Relaxed point defects in CuHg2AlTe4 (I-42m)

Each is one defect in a periodic cell, named by the atoms that it adds and removes. Nearby atoms may have rearranged, and its site needn't be the most stable one. Unless it was free, the lattice is the bulk crystal's, which may come from another functional.

Cu in place of one Al atom (Al5Cu7Hg12Te24, charge -2), relaxed in r2SCAN+rVV10:
48
Lattice="3.115 -9.3451 -6.3144 3.115 9.3451 -6.3144 9.3451 -3.115 6.3144" pbc="T T T"
Cu 6.213 -0.003 -12.597
Hg 6.129 -3.051 -9.414
Te 7.808 -4.639 -7.728
Te 10.857 -1.573 -7.74
Te 4.674 4.631 -7.729
Te 4.683 -1.554 -7.628
Te 7.784 1.551 -7.624
Al 6.221 -6.202 -6.322
Cu 9.331 -3.103 -6.287
Cu 6.226 0.001 -6.312
Al 12.439 -0.016 -6.307
Cu 3.134 3.119 -6.276
Te 7.778 -1.543 -5.002
Te 4.68 1.551 -4.999
Te 7.804 -7.814 -4.937
Te 10.877 -4.655 -4.92
Te 4.644 -4.626 -4.916
Te 14.027 -1.562 -4.878
Te 10.863 1.563 -4.892
Te 7.789 4.636 -4.899
Te 4.654 7.8 -4.888
Hg 9.325 -6.226 -3.162
Hg 6.339 -3.055 -3.222
Hg 9.305 -0.16 -3.19
Hg 3.194 0.108 -3.201
Hg 6.109 3.031 -3.186
Hg 12.476 3.084 -3.159
Hg 9.32 6.221 -3.158
Hg 6.15 -9.226 -3.119
Hg 3.255 -6.296 -3.124
Hg 12.54 -3.241 -3.115
Te 10.905 -7.785 -1.409
Te 7.764 -4.685 -1.392
Te 4.694 -1.55 -1.43
Te 10.973 -1.548 -1.402
Te 1.529 1.521 -1.391
Te 7.781 1.52 -1.445
Te 10.925 4.685 -1.4
Cu 6.223 -6.237 -0.013
Cu 12.444 -6.218 -0.039
Al 3.115 -3.111 -0.002
Al 9.379 -3.116 -0.01
Cu 6.236 -0.009 -0.028
Al 9.323 3.098 -0.01
Te 10.935 -4.686 1.428
Te 7.771 -1.548 1.396
Te 10.921 1.546 1.396
Hg 9.361 -0.007 3.153

Cu in place of one Al atom (Al5Cu7Hg12Te24, charge -1, atomic moments summing to 0.8 μB), relaxed in r2SCAN+rVV10:
48
Lattice="3.115 -9.3451 -6.3144 3.115 9.3451 -6.3144 9.3451 -3.115 6.3144" pbc="T T T"
Cu 6.217 -0.001 -12.6
Hg 6.142 -3.05 -9.435
Te 7.809 -4.628 -7.734
Te 10.854 -1.571 -7.735
Te 4.679 4.626 -7.73
Te 4.665 -1.569 -7.637
Te 7.795 1.557 -7.627
Cu 6.222 -0.002 -6.354
Al 6.224 -6.207 -6.317
Cu 9.325 -3.093 -6.296
Al 12.444 -0.014 -6.303
Cu 3.137 3.112 -6.294
Te 7.761 -1.531 -4.979
Te 4.684 1.532 -4.98
Te 7.81 -7.809 -4.935
Te 10.866 -4.651 -4.913
Te 4.65 -4.627 -4.917
Te 14.034 -1.566 -4.881
Te 10.866 1.566 -4.89
Te 7.794 4.638 -4.899
Te 4.653 7.805 -4.89
Hg 9.319 -6.235 -3.151
Hg 6.325 -3.075 -3.203
Hg 9.311 -0.124 -3.187
Hg 3.176 0.086 -3.181
Hg 6.136 3.045 -3.195
Hg 12.47 3.089 -3.159
Hg 9.327 6.215 -3.16
Hg 6.162 -9.236 -3.133
Hg 3.252 -6.299 -3.136
Hg 12.539 -3.224 -3.129
Te 10.908 -7.783 -1.406
Te 7.767 -4.685 -1.391
Te 4.696 -1.55 -1.43
Te 10.97 -1.547 -1.407
Te 1.533 1.524 -1.393
Te 7.768 1.521 -1.437
Te 10.932 4.692 -1.398
Cu 6.226 -6.236 -0.012
Cu 12.439 -6.225 -0.027
Al 3.115 -3.112 -0.002
Al 9.374 -3.115 0.001
Cu 6.231 -0.015 -0.022
Al 9.325 3.106 -0.021
Te 10.939 -4.687 1.429
Te 7.766 -1.543 1.4
Te 10.922 1.533 1.403
Hg 9.347 -0.014 3.164

Hg in place of one Te atom (Al6Cu6Hg13Te23, charge +2), relaxed in r2SCAN+rVV10:
48
Lattice="3.115 -9.3451 -6.3144 3.115 9.3451 -6.3144 9.3451 -3.115 6.3144" pbc="T T T"
Hg 6.217 -3.216 -9.468
Te 7.832 -4.682 -7.764
Te 4.661 -1.553 -7.815
Te 10.806 -1.557 -7.701
Te 4.679 4.548 -7.688
Hg 7.916 1.648 -7.287
Al 6.221 -6.229 -6.38
Cu 3.147 -3.074 -6.361
Cu 9.299 -3.151 -6.348
Al 6.127 -0.116 -6.215
Te 4.746 -4.559 -4.965
Te 10.891 -4.621 -4.974
Te 7.838 -7.693 -4.909
Te 7.814 -1.623 -4.913
Te 13.996 -1.612 -4.948
Te 4.595 1.531 -4.905
Te 10.873 1.555 -4.905
Te 7.76 4.647 -4.873
Te 4.583 7.768 -4.931
Hg 2.923 -5.945 -3.477
Hg 6.471 -9.552 -3.447
Hg 9.502 -6.212 -3.159
Hg 12.366 -3.082 -3.159
Hg 6.211 3 -3.161
Hg 6.214 -3.079 -3.065
Hg 3.028 -0.067 -3.125
Hg 9.307 -0.016 -3.149
Hg 9.368 6.234 -3.1
Te 7.811 -4.706 -1.457
Te 10.994 -7.775 -1.426
Te 4.688 -1.497 -1.376
Te 10.893 -1.532 -1.389
Te 1.51 1.531 -1.408
Te 7.756 1.508 -1.395
Te 10.952 4.678 -1.415
Al 9.352 -9.31 -0.059
Al 3.121 -3.118 -0.026
Al 9.323 -3.109 0.023
Cu 6.204 0.037 0.042
Cu 12.433 -0.044 0.011
Al 9.35 3.106 -0.022
Cu 6.474 -5.959 0.258
Te 10.921 -4.728 1.378
Te 7.717 -1.541 1.413
Te 10.922 1.517 1.372
Hg 9.362 -0.038 3.104
Hg 9.4 -6.245 3.187
Cu 9.34 -3.116 6.303

Hg in place of one Te atom (Al6Cu6Hg13Te23, charge -2), relaxed in r2SCAN+rVV10:
48
Lattice="3.115 -9.3451 -6.3144 3.115 9.3451 -6.3144 9.3451 -3.115 6.3144" pbc="T T T"
Hg 6.163 -3.038 -9.683
Hg 7.894 -0.384 -8.51
Te 7.814 -4.578 -7.888
Te 4.984 4.434 -7.878
Te 4.478 -1.699 -7.814
Te 10.751 -1.322 -7.76
Cu 3.233 3.136 -6.477
Al 6.25 -6.137 -6.442
Cu 9.395 -3.088 -6.406
Al 6.273 -0.277 -6.431
Al 12.492 -0.036 -6.268
Hg 7.799 1.873 -6.289
Te 4.454 -4.788 -5.05
Te 4.605 1.426 -5.057
Te 7.558 -7.922 -5.012
Te 10.864 -4.692 -4.977
Te 4.704 7.922 -5.003
Te 7.766 -1.79 -4.846
Te 14.211 -1.305 -4.755
Te 10.966 1.646 -4.836
Te 7.828 4.85 -4.816
Hg 9.197 -6.407 -3.387
Hg 12.58 -3.064 -3.4
Hg 5.945 -3.281 -3.273
Hg 6.128 3.065 -3.336
Hg 3.041 -0.007 -3.207
Hg 9.298 -0.041 -3.242
Hg 12.646 3.029 -2.946
Hg 5.187 -6.886 -2.845
Te 7.848 -4.601 -1.551
Te 10.818 -7.778 -1.511
Te 4.666 -1.539 -1.475
Te 10.974 -1.533 -1.509
Te 1.501 1.596 -1.502
Te 7.727 1.565 -1.516
Te 10.98 4.761 -1.399
Cu 12.297 -6.26 -0.068
Al 3.043 -3.111 -0.071
Al 9.358 -3.033 -0.073
Cu 6.159 0.072 -0.086
Al 9.338 3.134 -0.1
Cu 12.415 -12.285 0.048
Cu 6.621 -5.762 0.303
Te 10.933 1.496 1.231
Te 7.704 -1.5 1.322
Te 10.828 -4.701 1.373
Hg 9.318 0.046 3.049
Hg 6.227 -2.91 3.35

Hg in place of one Te atom (Al6Cu6Hg13Te23, charge -1, atomic moments summing to 0.6 μB), relaxed in r2SCAN+rVV10:
48
Lattice="3.115 -9.3451 -6.3144 3.115 9.3451 -6.3144 9.3451 -3.115 6.3144" pbc="T T T"
Hg 6.252 -3.096 -9.631
Hg 8.195 -0.196 -8.639
Te 4.93 4.416 -7.9
Te 7.849 -4.615 -7.835
Te 4.618 -1.59 -7.84
Te 10.771 -1.423 -7.753
Al 6.272 -6.181 -6.417
Cu 9.42 -3.139 -6.353
Hg 7.785 1.902 -6.412
Cu 3.224 3.147 -6.439
Al 6.136 6.205 -6.412
Cu 15.483 -3.006 -6.27
Al 6.27 -0.182 -6.321
Te 4.519 -4.699 -5.081
Te 4.559 1.436 -4.982
Te 4.678 7.891 -5.004
Te 7.531 -7.955 -4.935
Te 10.878 -4.717 -4.924
Te 7.81 -1.748 -4.868
Te 10.906 1.634 -4.895
Te 14.162 -1.32 -4.815
Te 7.765 4.791 -4.833
Hg 9.217 -6.455 -3.368
Hg 12.534 -3.022 -3.38
Hg 6.017 -3.233 -3.255
Hg 6.132 3.006 -3.278
Hg 9.313 -0.03 -3.203
Hg 4.703 -6.829 -3.053
Hg 3.012 -0.052 -3.146
Hg 12.614 3.008 -3.018
Te 7.848 -4.623 -1.558
Te 10.877 -7.751 -1.503
Te 4.672 -1.564 -1.454
Te 10.974 -1.527 -1.476
Te 7.727 1.538 -1.463
Te 1.492 1.571 -1.456
Te 10.962 4.73 -1.43
Cu 12.372 -6.149 -0.127
Al 9.345 -3.042 -0.071
Al 9.344 3.124 -0.075
Al 9.366 -9.348 -0.005
Cu 6.123 0.071 -0.035
Cu 6.589 -5.735 0.296
Te 7.718 -1.485 1.329
Te 10.95 1.511 1.274
Te 10.842 -4.699 1.361
Hg 9.364 0.026 3.072
Hg 6.249 -2.954 3.249

Hg in place of one Al atom (Al5Cu6Hg13Te24, charge -1), relaxed in r2SCAN+rVV10:
48
Lattice="3.115 -9.3451 -6.3144 3.115 9.3451 -6.3144 9.3451 -3.115 6.3144" pbc="T T T"
Hg 6.197 -3.116 -9.48
Te 4.528 -1.71 -7.791
Te 7.939 1.704 -7.784
Te 7.8 -4.629 -7.719
Te 10.848 -1.593 -7.741
Te 4.664 4.639 -7.726
Al 6.218 -6.207 -6.322
Cu 9.368 -3.152 -6.315
Cu 15.553 -3.121 -6.286
Hg 6.232 -0.009 -6.337
Al 12.418 -0.027 -6.312
Al 6.234 6.226 -6.312
Te 7.823 -7.801 -4.957
Te 10.873 -4.68 -4.932
Te 4.641 -4.613 -4.932
Te 14.018 -1.571 -4.895
Te 10.866 1.566 -4.89
Te 7.804 4.64 -4.896
Te 4.651 7.802 -4.904
Te 7.925 -1.685 -4.834
Te 4.552 1.691 -4.834
Hg 6.222 -9.295 -3.179
Hg 3.168 -6.237 -3.178
Hg 9.326 -6.234 -3.164
Hg 12.472 -3.173 -3.173
Hg 6.261 -3.119 -3.158
Hg 12.469 3.096 -3.154
Hg 9.341 6.227 -3.159
Hg 9.369 -0.074 -3.13
Hg 3.126 0.043 -3.143
Hg 6.197 3.092 -3.129
Te 10.877 -7.812 -1.417
Te 7.806 -4.678 -1.386
Te 4.695 -1.546 -1.412
Te 10.997 -1.544 -1.384
Te 1.507 1.533 -1.373
Te 7.783 1.519 -1.429
Te 10.928 4.692 -1.403
Cu 12.376 -6.272 -0.016
Cu 6.285 -6.184 0.021
Al 9.388 -3.098 0.002
Cu 6.242 -0.009 -0.024
Cu 12.444 0.052 0.018
Al 9.332 3.108 -0.016
Te 10.933 -4.69 1.429
Te 7.77 -1.541 1.395
Te 10.892 1.539 1.39
Hg 9.353 -0.014 3.157

Al in place of one Te atom (Al7Cu6Hg12Te23, charge +3), relaxed in r2SCAN+rVV10:
48
Lattice="3.115 -9.3451 -6.3144 3.115 9.3451 -6.3144 9.3451 -3.115 6.3144" pbc="T T T"
Cu 6.233 0.012 -12.592
Hg 6.195 -3.178 -9.471
Te 4.678 -1.548 -7.769
Te 7.797 -4.64 -7.728
Te 10.89 -1.632 -7.709
Te 4.637 4.579 -7.697
Al 6.97 2.618 -6.829
Al 6.227 -6.242 -6.35
Cu 3.189 -3.122 -6.347
Cu 9.325 -3.142 -6.339
Al 6.133 0.012 -6.255
Te 7.842 -1.52 -5.001
Te 10.765 1.514 -5.015
Te 7.891 -7.705 -4.935
Te 4.728 -4.608 -4.918
Te 10.878 -4.632 -4.947
Te 14.014 -1.586 -4.893
Te 7.691 4.614 -4.884
Te 4.623 7.78 -4.902
Te 4.531 1.506 -4.838
Hg 6.656 -9.66 -3.516
Hg 3.084 -6.116 -3.298
Hg 12.401 -3.129 -3.16
Hg 6.276 -3.008 -3.208
Hg 9.435 -6.188 -3.12
Hg 9.345 -0.061 -3.129
Hg 2.922 -0.121 -3.006
Hg 6.125 2.971 -3.038
Te 7.746 -4.671 -1.482
Te 10.984 -7.754 -1.425
Te 10.915 -1.558 -1.39
Te 4.721 -1.525 -1.413
Te 7.786 1.478 -1.405
Te 1.468 1.563 -1.382
Te 11.064 4.553 -1.338
Al 9.381 -9.316 -0.058
Al 3.099 -3.077 -0.051
Al 9.33 -3.147 -0.007
Cu 6.214 0.013 0.005
Cu 12.431 -0.044 0.026
Al 9.325 3.077 0.019
Cu 6.301 -6.026 0.105
Te 10.968 -4.728 1.351
Te 7.716 -1.573 1.372
Te 10.91 1.502 1.406
Hg 9.262 -6.243 2.949
Hg 9.304 -0.032 3.102
Hg 6.543 -3.058 3.369

Al in place of one Te atom (Al7Cu6Hg12Te23, charge -1), relaxed in r2SCAN+rVV10:
48
Lattice="3.115 -9.3451 -6.3144 3.115 9.3451 -6.3144 9.3451 -3.115 6.3144" pbc="T T T"
Hg 6.322 -2.914 -9.601
Hg 6.514 2.467 -9.425
Te 10.636 -1.413 -7.946
Te 7.792 -4.6 -7.788
Te 4.725 4.537 -7.797
Te 4.658 -1.585 -7.7
Al 7.55 1.84 -7.225
Al 6.23 -6.174 -6.358
Cu 9.316 -3.019 -6.396
Al 12.367 -0.116 -6.42
Cu 3.117 3.204 -6.293
Al 6.115 6.196 -6.336
Cu 3.168 9.234 -6.294
Al 6.139 0.026 -6.161
Te 7.807 4.473 -5.084
Te 7.721 -7.864 -4.953
Te 10.878 -4.556 -4.987
Te 13.98 -1.637 -5.03
Te 4.531 -4.77 -4.932
Te 7.72 -1.661 -4.865
Te 10.894 1.491 -4.89
Te 4.455 1.551 -4.795
Te 4.891 7.964 -4.832
Hg 9.413 -6.251 -3.326
Hg 6.1 -3.27 -3.199
Hg 9.275 -0.081 -3.166
Hg 6.179 3.069 -3.177
Hg 12.502 -3.106 -3.139
Hg 3 -0.105 -3.051
Hg 12.453 3.014 -3.086
Hg 9.196 6.219 -3.132
Hg 6.547 -7.824 -2.361
Te 7.895 -4.627 -1.463
Te 10.859 -7.78 -1.429
Te 4.69 -1.618 -1.398
Te 10.959 -1.487 -1.389
Te 7.731 1.516 -1.393
Te 1.482 1.551 -1.383
Te 10.901 4.688 -1.443
Cu 6.424 -6.303 -0.14
Cu 12.443 -6.261 -0.024
Al 9.405 -3.079 0.021
Cu 6.235 -0.078 -0.012
Al 9.318 3.131 -0.016
Te 10.887 -4.761 1.413
Te 7.745 -1.588 1.435
Te 10.911 1.61 1.425
Hg 9.338 0.021 3.144

Al in place of one Te atom (Al7Cu6Hg12Te23, charge -3), loosely relaxed in r2SCAN+rVV10:
48
Lattice="3.115 -9.3451 -6.3144 3.115 9.3451 -6.3144 9.3451 -3.115 6.3144" pbc="T T T"
Hg 6.26 -2.983 -9.538
Hg 8.886 0.345 -9.202
Hg 6.54 2.597 -9.203
Te 7.825 -4.623 -7.79
Te 4.633 -1.594 -7.709
Te 10.808 -1.527 -7.708
Te 4.743 4.595 -7.703
Al 8.023 1.792 -7.357
Al 6.358 0.105 -6.491
Al 6.247 -6.184 -6.358
Cu 9.347 -3.121 -6.293
Al 12.409 -0.041 -6.324
Cu 3.145 3.148 -6.289
Al 6.198 6.21 -6.302
Te 7.722 -7.886 -5.001
Te 4.553 -4.753 -4.954
Te 10.871 -4.684 -4.897
Te 7.734 -1.639 -4.911
Te 14.068 -1.507 -4.95
Te 4.622 1.521 -4.924
Te 10.911 1.636 -4.896
Te 7.861 4.688 -4.883
Te 4.722 7.88 -4.947
Hg 9.237 -6.343 -3.25
Hg 9.328 -0.047 -3.26
Hg 6.147 -3.235 -3.244
Hg 12.575 -3.114 -3.233
Hg 3.116 -0.017 -3.154
Hg 6.208 3.08 -3.232
Hg 12.519 2.999 -3.06
Hg 9.254 6.276 -3.057
Te 10.997 -1.485 -1.462
Te 7.785 1.525 -1.45
Te 10.871 -7.78 -1.428
Te 7.832 -4.647 -1.442
Te 4.698 -1.593 -1.425
Te 1.521 1.549 -1.433
Te 10.933 4.686 -1.409
Al 9.414 -3.066 -0.062
Cu 12.427 -6.252 -0.013
Cu 6.359 -6.089 0.041
Cu 6.24 -0.017 -0.044
Al 9.34 3.12 -0.019
Cu 12.44 6.229 -0.012
Te 10.887 -4.705 1.4
Te 7.759 -1.58 1.378
Te 10.919 1.557 1.41
Hg 9.308 -0.003 3.125

Al in place of one Te atom (Al7Cu6Hg12Te23, charge +2, atomic moments summing to 0.6 μB), relaxed in r2SCAN+rVV10:
48
Lattice="3.115 -9.3451 -6.3144 3.115 9.3451 -6.3144 9.3451 -3.115 6.3144" pbc="T T T"
Hg 6.152 -3.118 -9.426
Te 4.594 4.529 -7.804
Te 7.808 -4.61 -7.733
Te 10.842 -1.585 -7.732
Te 4.689 -1.469 -7.709
Al 7.56 2.22 -6.968
Al 6.188 -6.174 -6.368
Al 6.121 6.175 -6.423
Cu 9.331 -3.114 -6.312
Cu 15.509 -3.078 -6.295
Al 6.215 0.051 -6.164
Te 7.837 -7.677 -4.951
Te 4.58 -4.623 -4.971
Te 10.779 1.477 -4.97
Te 7.66 4.522 -4.976
Te 4.574 7.758 -4.953
Te 10.914 -4.576 -4.917
Te 7.808 -1.6 -4.902
Te 14.125 -1.442 -4.847
Te 4.479 1.532 -4.85
Hg 6.557 -9.634 -3.548
Hg 9.431 -6.176 -3.169
Hg 6.117 -3.095 -3.224
Hg 12.52 -3.026 -3.202
Hg 2.967 -0.103 -3.059
Hg 9.291 -0.091 -3.084
Hg 6.076 2.969 -3.079
Hg 3.552 -6.345 -2.957
Te 7.772 -4.626 -1.507
Te 10.953 -7.74 -1.448
Te 4.662 -1.564 -1.389
Te 10.936 -1.539 -1.381
Te 7.748 1.512 -1.396
Te 1.478 1.552 -1.39
Te 10.981 4.612 -1.388
Cu 12.448 -6.152 -0.07
Al 9.394 -9.33 -0.049
Al 9.318 -3.092 -0.009
Cu 6.166 0.023 -0.006
Cu 12.412 0.032 0.032
Al 9.309 3.113 0.014
Cu 6.481 -5.987 0.164
Te 10.883 -4.711 1.373
Te 7.676 -1.551 1.374
Te 10.884 1.544 1.427
Hg 9.316 -6.305 3.053
Hg 9.302 -0.046 3.114
Hg 6.361 -3.123 3.25

Al in place of one Te atom (Al7Cu6Hg12Te23, charge -2, atomic moments summing to 0.5 μB), relaxed in r2SCAN+rVV10:
48
Lattice="3.115 -9.3451 -6.3144 3.115 9.3451 -6.3144 9.3451 -3.115 6.3144" pbc="T T T"
Hg 6.312 -2.896 -9.597
Hg 6.519 2.453 -9.418
Te 7.797 -4.613 -7.811
Te 10.645 -1.427 -7.843
Te 4.61 -1.628 -7.707
Te 4.752 4.582 -7.748
Al 7.552 1.881 -7.208
Al 6.245 -6.183 -6.37
Cu 9.307 -3.076 -6.358
Al 12.352 -0.089 -6.383
Al 6.196 -0.019 -6.272
Cu 3.145 3.18 -6.292
Al 6.118 6.243 -6.265
Cu 3.174 9.244 -6.289
Te 7.745 -7.867 -4.99
Te 10.891 -4.601 -4.969
Te 13.977 -1.614 -5.032
Te 7.847 4.577 -5.016
Te 4.539 -4.779 -4.946
Te 7.719 -1.681 -4.856
Te 10.885 1.556 -4.89
Te 4.517 1.511 -4.84
Te 4.883 8.027 -4.784
Hg 9.376 -6.281 -3.321
Hg 6.088 -3.275 -3.191
Hg 12.511 -3.096 -3.156
Hg 9.278 -0.05 -3.2
Hg 6.201 3.083 -3.229
Hg 3.034 -0.085 -3.081
Hg 9.109 6.238 -3.108
Hg 12.459 3.013 -3.04
Hg 6.431 -8.002 -2.394
Te 7.881 -4.648 -1.471
Te 10.846 -7.804 -1.439
Te 4.683 -1.611 -1.391
Te 10.959 -1.479 -1.408
Te 7.747 1.532 -1.416
Te 1.492 1.551 -1.401
Te 10.905 4.72 -1.432
Cu 6.395 -6.273 -0.143
Cu 12.4 -6.288 -0.016
Al 9.397 -3.076 0
Cu 6.25 -0.064 -0.026
Al 9.35 3.129 -0.027
Te 10.873 -4.752 1.415
Te 7.747 -1.594 1.427
Te 10.935 1.597 1.418
Hg 9.337 0.009 3.118

Al in place of one Cu atom (Al7Cu5Hg12Te24, charge +2), relaxed in r2SCAN+rVV10:
48
Lattice="3.115 -9.3451 -6.3144 3.115 9.3451 -6.3144 9.3451 -3.115 6.3144" pbc="T T T"
Hg 6.133 -3.193 -9.385
Te 7.807 -4.681 -7.713
Te 4.646 -1.581 -7.687
Te 10.841 -1.604 -7.721
Te 7.818 1.577 -7.665
Te 4.643 4.614 -7.713
Al 6.229 -6.218 -6.258
Cu 9.302 -3.123 -6.314
Al 6.221 0 -6.276
Cu 3.113 3.091 -6.307
Cu 9.343 3.124 -6.288
Te 7.835 -7.808 -4.922
Te 4.641 -4.621 -4.911
Te 10.851 -4.643 -4.927
Te 7.811 -1.581 -4.901
Te 4.641 1.592 -4.892
Te 10.878 1.558 -4.921
Te 7.788 4.659 -4.909
Te 14.015 -1.559 -4.837
Te 4.667 7.783 -4.836
Hg 6.26 -3.12 -3.154
Hg 3.194 -0.129 -3.225
Hg 9.342 -0.014 -3.16
Hg 6.242 3.097 -3.152
Hg 6.295 -9.224 -3.104
Hg 3.245 -6.179 -3.097
Hg 9.33 -6.211 -3.146
Hg 12.379 -3.23 -3.096
Te 1.56 1.55 -1.485
Te 10.905 4.663 -1.495
Te 10.927 -7.749 -1.404
Te 7.747 -4.709 -1.401
Te 4.728 -1.528 -1.398
Te 10.941 -1.522 -1.419
Te 7.798 1.554 -1.412
Al 9.325 -9.343 -0.063
Al 3.128 -3.123 -0.059
Cu 12.452 -6.227 0.001
Al 9.347 -3.113 -0.046
Cu 6.25 0.03 -0.025
Al 12.453 6.225 -0.01
Al 9.341 3.109 0.053
Te 7.764 -1.526 1.348
Te 10.914 -4.693 1.369
Te 10.94 1.513 1.405
Hg 9.458 -6.334 3.072
Hg 6.161 -3.001 3.075
Hg 9.229 0.055 3.099

Al in place of one Hg atom (Al7Cu6Hg11Te24, charge +1), relaxed in r2SCAN+rVV10:
48
Lattice="3.115 -9.3451 -6.3144 3.115 9.3451 -6.3144 9.3451 -3.115 6.3144" pbc="T T T"
Cu 6.247 0.037 -12.558
Hg 6.242 -3.146 -9.467
Al 6.225 3.106 -9.469
Te 7.726 1.619 -7.864
Te 4.717 4.586 -7.871
Te 7.787 -4.661 -7.668
Te 4.646 -1.65 -7.683
Te 10.901 -1.585 -7.689
Cu 3.147 3.111 -6.38
Al 6.212 -6.267 -6.281
Cu 3.097 -3.17 -6.257
Cu 9.339 -3.112 -6.307
Al 6.175 0.02 -6.334
Te 10.816 1.585 -4.952
Te 7.847 -7.794 -4.893
Te 10.909 -4.627 -4.924
Te 7.786 -1.558 -4.949
Te 4.63 1.603 -4.913
Te 7.807 4.638 -4.903
Te 4.663 7.767 -4.923
Te 4.579 -4.737 -4.773
Te 14.09 -1.501 -4.773
Hg 6.304 -9.402 -3.208
Hg 3.099 0.005 -3.157
Hg 9.318 -0.011 -3.162
Hg 9.386 -6.192 -3.148
Hg 12.448 -3.182 -3.087
Hg 6.248 -3.063 -3.138
Hg 6.213 3.116 -3.133
Te 10.956 -7.774 -1.421
Te 7.758 -4.693 -1.422
Te 4.697 -1.508 -1.4
Te 10.916 -1.53 -1.421
Te 1.521 1.534 -1.393
Te 7.77 1.541 -1.405
Te 10.969 4.723 -1.37
Cu 6.168 -6.224 -0.066
Al 9.36 -9.302 0.01
Al 3.147 -3.14 -0.03
Al 9.337 -3.11 -0.006
Cu 6.24 0.011 0.004
Al 9.369 3.116 -0.008
Te 10.922 -4.69 1.402
Te 7.761 -1.531 1.403
Te 10.971 1.527 1.364
Hg 9.273 -6.2 3.096
Hg 9.38 -0.005 3.119
Hg 6.252 -3.124 3.161

Hg in place of one Cu atom (Al16Cu15Hg33Te64, charge +1), relaxed in r2SCAN+rVV10:
128
Lattice="12.4602 12.4602 0 -12.4602 12.4602 0 0 12.4602 12.6288" pbc="T T T"
Al 3.113 9.302 0.002
Cu 6.21 12.407 0.001
Al -3.109 15.524 0.001
Al -9.299 15.566 0.007
Cu -6.224 18.633 0.005
Al -3.149 21.718 0.018
Te 1.588 4.705 1.382
Te 4.74 7.748 1.396
Te -1.492 7.756 1.399
Te -4.647 10.917 1.404
Te 1.575 10.918 1.404
Te 7.784 10.904 1.388
Te -7.705 13.981 1.38
Te -1.487 13.974 1.396
Te 4.73 13.981 1.402
Te -4.651 17.145 1.403
Te 1.577 17.139 1.405
Te 7.785 17.169 1.415
Te -1.496 20.188 1.385
Te 4.752 20.191 1.404
Te 10.842 14.118 1.564
Te 1.703 23.26 1.551
Hg -6.223 9.404 3.147
Hg 6.216 15.64 3.149
Hg 0.094 3.272 3.22
Hg -3.108 6.307 3.159
Hg 3.131 6.302 3.169
Hg -0.003 9.414 3.153
Hg 6.213 9.398 3.162
Hg 9.275 12.435 3.198
Hg -3.099 12.524 3.16
Hg 3.117 12.521 3.161
Hg -9.255 12.605 3.223
Hg -6.226 15.644 3.158
Hg -0.005 15.629 3.151
Hg -3.113 18.739 3.168
Hg 3.125 18.739 3.156
Hg -0.079 21.8 3.185
Te 1.535 7.804 4.908
Te -1.62 10.862 4.916
Te 4.609 10.872 4.913
Te -4.687 14.026 4.904
Te 1.546 14.034 4.91
Te 7.763 14.04 4.91
Te -7.853 17.091 4.916
Te -1.611 17.093 4.912
Te 4.61 17.092 4.92
Te 10.829 17.109 4.922
Te -4.685 20.265 4.908
Te 1.548 20.254 4.906
Te 7.775 20.265 4.914
Te -1.623 23.322 4.927
Te 4.621 23.316 4.917
Te 1.538 26.491 4.928
Al 0.007 12.412 6.298
Cu -3.114 15.522 6.301
Cu 3.118 15.519 6.318
Al -6.228 18.645 6.314
Al 0.005 18.648 6.311
Al 6.232 18.644 6.312
Cu -9.341 21.75 6.305
Cu -3.119 21.751 6.322
Cu 3.112 21.752 6.306
Cu 9.352 21.752 6.318
Al -6.23 24.882 6.312
Al -0.007 24.872 6.328
Al 6.232 24.874 6.312
Cu -3.114 27.978 6.307
Cu 3.117 27.982 6.325
Al -0.002 31.108 6.317
Te 1.625 10.863 7.699
Te -1.537 14.03 7.698
Te 4.699 14.039 7.715
Te -4.603 17.09 7.711
Te 1.633 17.105 7.704
Te 7.854 17.09 7.705
Te -7.772 20.265 7.718
Te -1.534 20.265 7.717
Te 4.69 20.267 7.71
Te 10.915 20.254 7.72
Te -4.608 23.334 7.711
Te 1.622 23.323 7.708
Te 7.842 23.314 7.707
Te -1.544 26.494 7.715
Te 4.692 26.487 7.721
Te 1.615 29.552 7.716
Hg -3.206 12.609 9.399
Hg -0.093 15.726 9.404
Hg -12.38 21.801 9.44
Hg -9.275 24.896 9.427
Hg -6.23 15.642 9.469
Hg 6.246 15.637 9.473
Hg -9.342 18.739 9.458
Hg 9.337 18.74 9.466
Hg -3.125 18.761 9.457
Hg 3.112 18.768 9.464
Hg -6.21 21.858 9.464
Hg 0.004 21.876 9.473
Hg 6.224 21.868 9.479
Hg -3.114 24.981 9.464
Hg 3.1 24.986 9.463
Hg 0.005 28.089 9.475
Te 1.621 14.121 11.062
Te 10.752 23.26 11.069
Te -1.587 17.159 11.243
Te 4.675 17.167 11.208
Te -4.734 20.208 11.227
Te 1.494 20.217 11.224
Te 7.71 20.194 11.22
Te -7.787 23.362 11.235
Te -1.574 23.379 11.222
Te 4.646 23.379 11.221
Te -4.728 26.441 11.222
Te 1.489 26.435 11.227
Te 7.711 26.443 11.246
Te -1.577 29.6 11.219
Te 4.654 29.603 11.223
Te 1.5 32.651 11.238
Cu 0 18.651 12.625
Al -3.112 21.762 12.623
Cu -6.21 24.865 12.622
Cu 0.002 24.861 12.627
Al 3.11 27.984 12.624
Al 9.301 28.026 12.621
Cu 0.002 31.073 12.625
Cu 6.228 31.095 12.617
Al 3.149 34.177 12.608
Hg -0.001 37.341 12.623
